Relaxed crystal structures

Cs2AgBiBr6 (Fm-3m), relaxed in HSEsol:
{"group": "Fm-3m", "cell": {"a": 11.203}, "sites": [["Cs", "8c", 0.25, 0.25, 0.25], ["Ag", "4a", 0, 0, 0], ["Bi", "4b", 0.5, 0.5, 0.5], ["Br", "24e", 0.248, 0, 0]]}

Cs16TlAg8Bi7Br48 (Fm-3m), relaxed in HSEsol:
{"group": "Fm-3m", "cell": {"a": 22.359}, "sites": [["Tl", "4a", 0, 0, 0], ["Bi", "4b", 0.5, 0.5, 0.5], ["Bi", "24d", 0, 0.25, 0.25], ["Ag", "24e", 0.247, 0, 0], ["Ag", "8c", 0.25, 0.25, 0.25], ["Cs", "32f", 0.1237, 0.1237, 0.1237], ["Cs", "32f", 0.3754, 0.3754, 0.3754], ["Br", "24e", 0.1225, 0, 0], ["Br", "24e", 0.3735, 0, 0], ["Br", "96j", 0, 0.1237, 0.2496], ["Br", "48g", 0.126, 0.25, 0.25]]}

Cs12Ag5Bi6InBr36 (C2/m), relaxed in HSEsol:
{"group": "C2/m", "cell": {"a": 13.822, "b": 23.79, "c": 13.774, "beta": 108.74}, "sites": [["In", "2a", 0, 0, 0], ["Ag", "4g", 0, 0.3338, 0], ["Ag", "2d", 0, 0.5, 0.5], ["Ag", "4h", 0, 0.1643, 0.5], ["Bi", "4i", 0.7479, 0, 0.2545], ["Bi", "8j", 0.2546, 0.1693, 0.2514], ["Cs", "4i", 0.1364, 0, 0.3817], ["Cs", "4i", 0.3851, 0, 0.1255], ["Cs", "8j", 0.8734, 0.1696, 0.1285], ["Cs", "8j", 0.1261, 0.332, 0.3801], ["Br", "4i", 0.8981, 0, 0.1594], ["Br", "8j", 0.15, 0.0859, 0.1146], ["Br", "8j", 0.9028, 0.3298, 0.1484], ["Br", "8j", 0.1356, 0.4166, 0.1148], ["Br", "8j", 0.1368, 0.2509, 0.1131], ["Br", "4i", 0.8978, 0.5, 0.6384], ["Br", "8j", 0.1325, 0.5849, 0.6152], ["Br", "8j", 0.8931, 0.1654, 0.6454], ["Br", "8j", 0.1336, 0.2457, 0.6125], ["Br", "8j", 0.1391, 0.0839, 0.6112]]}

Cs16Ag7Bi8RhBr48 (I4/m), relaxed in HSEsol:
{"group": "I4/m", "cell": {"a": 15.538, "c": 23.088}, "sites": [["Rh", "2a", 0, 0, 0], ["Ag", "2b", 0, 0, 0.5], ["Ag", "4c", 0, 0.5, 0], ["Ag", "8f", 0.25, 0.25, 0.25], ["Bi", "4e", 0, 0, 0.2456], ["Bi", "8h", 0.2555, 0.2483, 0], ["Bi", "4d", 0, 0.5, 0.25], ["Cs", "16i", 0.2454, -0.0047, 0.1194], ["Cs", "16i", 0.2529, 0.0036, 0.372], ["Br", "4e", 0, 0, 0.1192], ["Br", "8h", 0.1102, 0.1344, 0], ["Br", "4e", 0, 0, 0.3673], ["Br", "8h", 0.5908, 0.6529, 0], ["Br", "8g", 0, 0.5, 0.1271], ["Br", "8h", 0.0952, 0.643, 0], ["Br", "8h", 0.8481, 0.6044, 0], ["Br", "16i", 0.2564, 0.249, 0.123], ["Br", "16i", 0.3469, 0.4007, 0.2548], ["Br", "16i", 0.0994, 0.3467, 0.2459]]}

Cs16Ag7Bi8IrBr48 (I4/m), relaxed in HSEsol:
{"group": "I4/m", "cell": {"a": 15.633, "c": 22.784}, "sites": [["Ir", "2a", 0, 0, 0], ["Ag", "2b", 0, 0, 0.5], ["Ag", "4c", 0, 0.5, 0], ["Ag", "8f", 0.25, 0.25, 0.25], ["Bi", "4e", 0, 0, 0.2501], ["Bi", "8h", 0.2393, 0.2423, 0], ["Bi", "4d", 0, 0.5, 0.25], ["Cs", "16i", 0.2501, 0.0025, 0.132], ["Cs", "16i", 0.2485, -0.001, 0.3765], ["Br", "4e", 0, 0, 0.1291], ["Br", "8h", 0.0722, 0.1404, 0], ["Br", "4e", 0, 0, 0.3876], ["Br", "8h", 0.6239, 0.6479, 0], ["Br", "8g", 0, 0.5, 0.1256], ["Br", "8h", 0.1038, 0.648, 0], ["Br", "8h", 0.8625, 0.6061, 0], ["Br", "16i", 0.2417, 0.245, 0.1242], ["Br", "16i", 0.3623, 0.3837, 0.2445], ["Br", "16i", 0.1155, 0.3622, 0.2521]]}

Cs16Ag8Bi7IrBr48 (I4/m), relaxed in HSEsol:
{"group": "I4/m", "cell": {"a": 15.56, "c": 22.721}, "sites": [["Ir", "2a", 0, 0, 0], ["Bi", "2b", 0, 0, 0.5], ["Bi", "4c", 0, 0.5, 0], ["Bi", "8f", 0.25, 0.25, 0.25], ["Ag", "4e", 0, 0, 0.2525], ["Ag", "8h", 0.2533, 0.2503, 0], ["Ag", "4d", 0, 0.5, 0.25], ["Cs", "16i", 0.2388, -0.0073, 0.1172], ["Cs", "16i", 0.2541, 0.0037, 0.3712], ["Br", "4e", 0, 0, 0.1095], ["Br", "8h", 0.113, 0.1135, 0], ["Br", "4e", 0, 0, 0.3752], ["Br", "8h", 0.5978, 0.6521, 0], ["Br", "8g", 0, 0.5, 0.1242], ["Br", "8h", 0.1092, 0.644, 0], ["Br", "8h", 0.8576, 0.615, 0], ["Br", "16i", 0.2564, 0.2493, 0.125], ["Br", "16i", 0.3571, 0.3972, 0.2551], ["Br", "16i", 0.1027, 0.3555, 0.244]]}

Cs12Ag5Bi6CuBr36 (C2/m), relaxed in HSE06:
{"group": "C2/m", "cell": {"a": 13.963, "b": 24.252, "c": 13.776, "beta": 107.13}, "sites": [["Cu", "2a", 0, 0, 0], ["Ag", "4g", 0, 0.3339, 0], ["Ag", "2d", 0, 0.5, 0.5], ["Ag", "4h", 0, 0.1666, 0.5], ["Bi", "4i", 0.7624, 0, 0.2405], ["Bi", "8j", 0.2604, 0.1664, 0.2468], ["Cs", "4i", 0.1332, 0, 0.3821], ["Cs", "4i", 0.3871, 0, 0.1365], ["Cs", "8j", 0.8909, 0.167, 0.1344], ["Cs", "8j", 0.1393, 0.3326, 0.3866], ["Br", "4i", 0.9271, 0, 0.1354], ["Br", "8j", 0.1533, 0.0858, 0.1146], ["Br", "8j", 0.9227, 0.3325, 0.1552], ["Br", "8j", 0.1524, 0.4181, 0.1092], ["Br", "8j", 0.1516, 0.2479, 0.1141], ["Br", "4i", 0.8727, 0.5, 0.6478], ["Br", "8j", 0.1264, 0.5813, 0.6163], ["Br", "8j", 0.8786, 0.1654, 0.6403], ["Br", "8j", 0.128, 0.2479, 0.6168], ["Br", "8j", 0.1233, 0.0832, 0.6235]]}

Cs16Ag7Bi8InBr48 (Fm-3m), relaxed in HSEsol:
{"group": "Fm-3m", "cell": {"a": 22.525}, "sites": [["In", "4a", 0, 0, 0], ["Ag", "4b", 0.5, 0.5, 0.5], ["Ag", "24d", 0, 0.25, 0.25], ["Bi", "24e", 0.2531, 0, 0], ["Bi", "8c", 0.25, 0.25, 0.25], ["Cs", "32f", 0.1269, 0.1269, 0.1269], ["Cs", "32f", 0.3755, 0.3755, 0.3755], ["Br", "24e", 0.1292, 0, 0], ["Br", "24e", 0.3781, 0, 0], ["Br", "96j", 0, 0.1259, 0.2508], ["Br", "48g", 0.1243, 0.25, 0.25]]}

Cs16Ag7Bi8InBr48 (R-3), relaxed in HSEsol:
{"group": "R-3", "cell": {"a": 15.954, "c": 38.638}, "sites": [["In", "3a", 0, 0, 0], ["Ag", "3b", 0, 0, 0.5], ["Ag", "9d", 0.5, 0, 0.5], ["Ag", "9e", 0.5, 0, 0], ["Bi", "18f", 0.6617, 0.8311, 0.0847], ["Bi", "6c", 0, 0, 0.25], ["Cs", "6c", 0, 0, 0.1241], ["Cs", "18f", 0.3465, 0.1769, 0.0412], ["Cs", "6c", 0, 0, 0.379], ["Cs", "18f", -0.0097, 0.4928, 0.125], ["Br", "18f", 0.8245, 0.881, 0.0436], ["Br", "18f", 0.8371, 0.8874, 0.5406], ["Br", "18f", 0.3431, 0.9028, 0.0464], ["Br", "18f", 0.8345, 0.414, 0.0414], ["Br", "18f", 0.3259, 0.3989, 0.0369], ["Br", "18f", 0.3433, 0.9054, 0.5457], ["Br", "18f", 0.834, 0.4141, 0.5412], ["Br", "18f", 0.3226, 0.3944, 0.5359]]}

Cs16Ag7Bi8InBr48 (R-3), relaxed in HSE06:
{"group": "R-3", "cell": {"a": 16.349, "c": 39.405}, "sites": [["In", "3a", 0, 0, 0], ["Ag", "3b", 0, 0, 0.5], ["Ag", "9d", 0.5, 0, 0.5], ["Ag", "9e", 0.5, 0, 0], ["Bi", "18f", 0.6614, 0.8439, 0.0852], ["Bi", "6c", 0, 0, 0.2572], ["Cs", "6c", 0, 0, 0.1335], ["Cs", "18f", 0.3185, 0.1518, 0.0449], ["Cs", "6c", 0, 0, 0.378], ["Cs", "18f", -0.004, 0.488, 0.1252], ["Br", "18f", 0.8246, 0.9175, 0.0437], ["Br", "18f", 0.8365, 0.8913, 0.5403], ["Br", "18f", 0.3077, 0.8844, 0.0411], ["Br", "18f", 0.8314, 0.3821, 0.0333], ["Br", "18f", 0.3572, 0.4002, 0.0488], ["Br", "18f", 0.3424, 0.9019, 0.5348], ["Br", "18f", 0.8276, 0.393, 0.5492], ["Br", "18f", 0.3196, 0.4014, 0.5425]]}

Cs16Ag7Bi8GaBr48 (R-3), relaxed in HSEsol:
{"group": "R-3", "cell": {"a": 15.957, "c": 38.558}, "sites": [["Ga", "3a", 0, 0, 0], ["Ag", "3b", 0, 0, 0.5], ["Ag", "9d", 0.5, 0, 0.5], ["Ag", "9e", 0.5, 0, 0], ["Bi", "18f", 0.6647, 0.8325, 0.0838], ["Bi", "6c", 0, 0, 0.25], ["Cs", "6c", 0, 0, 0.124], ["Cs", "18f", 0.3424, 0.1722, 0.0418], ["Cs", "6c", 0, 0, 0.3779], ["Cs", "18f", -0.0068, 0.4959, 0.125], ["Br", "18f", 0.8311, 0.8887, 0.0422], ["Br", "18f", 0.8344, 0.8908, 0.5411], ["Br", "18f", 0.3408, 0.8996, 0.0453], ["Br", "18f", 0.834, 0.408, 0.0414], ["Br", "18f", 0.3261, 0.3938, 0.0374], ["Br", "18f", 0.341, 0.9003, 0.545], ["Br", "18f", 0.8339, 0.4073, 0.5413], ["Br", "18f", 0.325, 0.3925, 0.5372]]}

Cs16Ag7Bi8InBr48 (I4/m), relaxed in HSEsol:
{"group": "I4/m", "cell": {"a": 15.737, "c": 22.883}, "sites": [["In", "2a", 0, 0, 0], ["Ag", "2b", 0, 0, 0.5], ["Ag", "4c", 0, 0.5, 0], ["Ag", "8f", 0.25, 0.25, 0.25], ["Bi", "4e", 0, 0, 0.2526], ["Bi", "8h", 0.2557, 0.2541, 0], ["Bi", "4d", 0, 0.5, 0.25], ["Cs", "16i", 0.2534, 0.0001, 0.129], ["Cs", "16i", 0.2496, -0.0001, 0.37], ["Br", "4e", 0, 0, 0.1301], ["Br", "8h", 0.1053, 0.1585, 0], ["Br", "4e", 0, 0, 0.3762], ["Br", "8h", 0.5912, 0.6509, 0], ["Br", "8g", 0, 0.5, 0.1258], ["Br", "8h", 0.0979, 0.6466, 0], ["Br", "8h", 0.8453, 0.5975, 0], ["Br", "16i", 0.2532, 0.2512, 0.1244], ["Br", "16i", 0.367, 0.3798, 0.2503], ["Br", "16i", 0.1202, 0.3673, 0.2494]]}

Cs16Ag8Bi7IBr48 (I4/m), relaxed in HSEsol:
{"group": "I4/m", "cell": {"a": 15.666, "c": 22.922}, "sites": [["I", "2a", 0, 0, 0], ["Bi", "2b", 0, 0, 0.5], ["Bi", "4c", 0, 0.5, 0], ["Bi", "8f", 0.25, 0.25, 0.25], ["Ag", "4e", 0, 0, 0.2589], ["Ag", "8h", 0.2489, 0.2478, 0], ["Ag", "4d", 0, 0.5, 0.25], ["Cs", "16i", 0.239, 0.0011, 0.1316], ["Cs", "16i", 0.2537, -0.0042, 0.3782], ["Br", "4e", 0, 0, 0.1463], ["Br", "8h", 0.1101, 0.1309, 0], ["Br", "4e", 0, 0, 0.3778], ["Br", "8h", 0.6164, 0.6381, 0], ["Br", "8g", 0, 0.5, 0.1235], ["Br", "8h", 0.114, 0.6404, 0], ["Br", "8h", 0.8633, 0.6186, 0], ["Br", "16i", 0.2403, 0.2399, 0.1254], ["Br", "16i", 0.3565, 0.3917, 0.2376], ["Br", "16i", 0.1056, 0.3587, 0.251]]}

Cs16Ag7Bi8InBr48 (I4), relaxed in HSEsol:
{"group": "I4", "cell": {"a": 15.77, "c": 22.892}, "sites": [["Bi", "2a", 0, 0, 0.002], ["In", "2a", 0, 0, 0.2559], ["Bi", "2a", 0, 0, 0.7442], ["Ag", "2a", 0, 0, 0.5017], ["Ag", "4b", 0, 0.5, 0.0028], ["Ag", "8c", 0.2539, 0.2538, 0.2525], ["Bi", "8c", 0.2465, 0.2521, 0.002], ["Bi", "4b", 0, 0.5, 0.2516], ["Cs", "8c", 0.2521, 0.0059, 0.144], ["Cs", "8c", 0.2643, 0.0027, 0.8692], ["Cs", "8c", 0.2388, -0.0006, 0.3689], ["Cs", "8c", 0.2567, -0.0039, 0.6226], ["Br", "2a", 0, 0, 0.1196], ["Br", "2a", 0, 0, 0.8692], ["Br", "8c", 0.0767, 0.1619, 0.0042], ["Br", "2a", 0, 0, 0.3876], ["Br", "2a", 0, 0, 0.6192], ["Br", "8c", 0.613, 0.6465, -0.0012], ["Br", "4b", 0, 0.5, 0.1262], ["Br", "4b", 0, 0.5, 0.8752], ["Br", "8c", 0.1054, 0.6517, 0.0078], ["Br", "8c", 0.8554, 0.5976, -0.0057], ["Br", "8c", 0.243, 0.2587, 0.1248], ["Br", "8c", 0.2405, 0.2393, 0.8788], ["Br", "8c", 0.3604, 0.3896, 0.2452], ["Br", "8c", 0.3595, 0.3696, 0.7552], ["Br", "8c", 0.1173, 0.367, 0.2552], ["Br", "8c", 0.1139, 0.3626, 0.7478]]}

Cs16Ag7Bi8InBr48 (R3), relaxed in HSEsol:
{"group": "R3", "cell": {"a": 15.981, "c": 38.589}, "sites": [["Cs", "3a", 0, 0, 0], ["Ag", "3a", 0, 0, 0.5271], ["Ag", "9b", 0.4829, -0.0104, 0.5301], ["Ag", "9b", 0.5045, 0.003, 0.0219], ["Bi", "9b", 0.667, 0.8294, 0.1082], ["Bi", "9b", 0.3446, 0.1823, 0.941], ["Bi", "3a", 0, 0, 0.2734], ["Bi", "3a", 0, 0, 0.7731], ["In", "3a", 0, 0, 0.1245], ["Cs", "3a", 0, 0, 0.8872], ["Cs", "9b", 0.3464, 0.1711, 0.0713], ["Cs", "9b", 0.6377, 0.7996, 0.9858], ["Cs", "3a", 0, 0, 0.4019], ["Cs", "3a", 0, 0, 0.6483], ["Cs", "9b", 0.9986, 0.5039, 0.1469], ["Cs", "9b", 0.0186, 0.5153, 0.8923], ["Br", "9b", 0.8375, 0.886, 0.0685], ["Br", "9b", 0.224, 0.1801, 0.9932], ["Br", "9b", 0.8282, 0.8781, 0.5607], ["Br", "9b", 0.166, 0.1043, 0.4816], ["Br", "9b", 0.3452, 0.9098, 0.0674], ["Br", "9b", 0.6331, 0.1013, 0.968], ["Br", "9b", 0.8352, 0.423, 0.065], ["Br", "9b", 0.1679, 0.594, 0.9841], ["Br", "9b", 0.3223, 0.3974, 0.0632], ["Br", "9b", 0.6853, 0.5951, 0.9892], ["Br", "9b", 0.3414, 0.8854, 0.5804], ["Br", "9b", 0.6655, 0.1044, 0.4792], ["Br", "9b", 0.8382, 0.4106, 0.5676], ["Br", "9b", 0.1666, 0.5836, 0.4825], ["Br", "9b", 0.3269, 0.4016, 0.5586], ["Br", "9b", 0.6654, 0.6068, 0.4872]]}
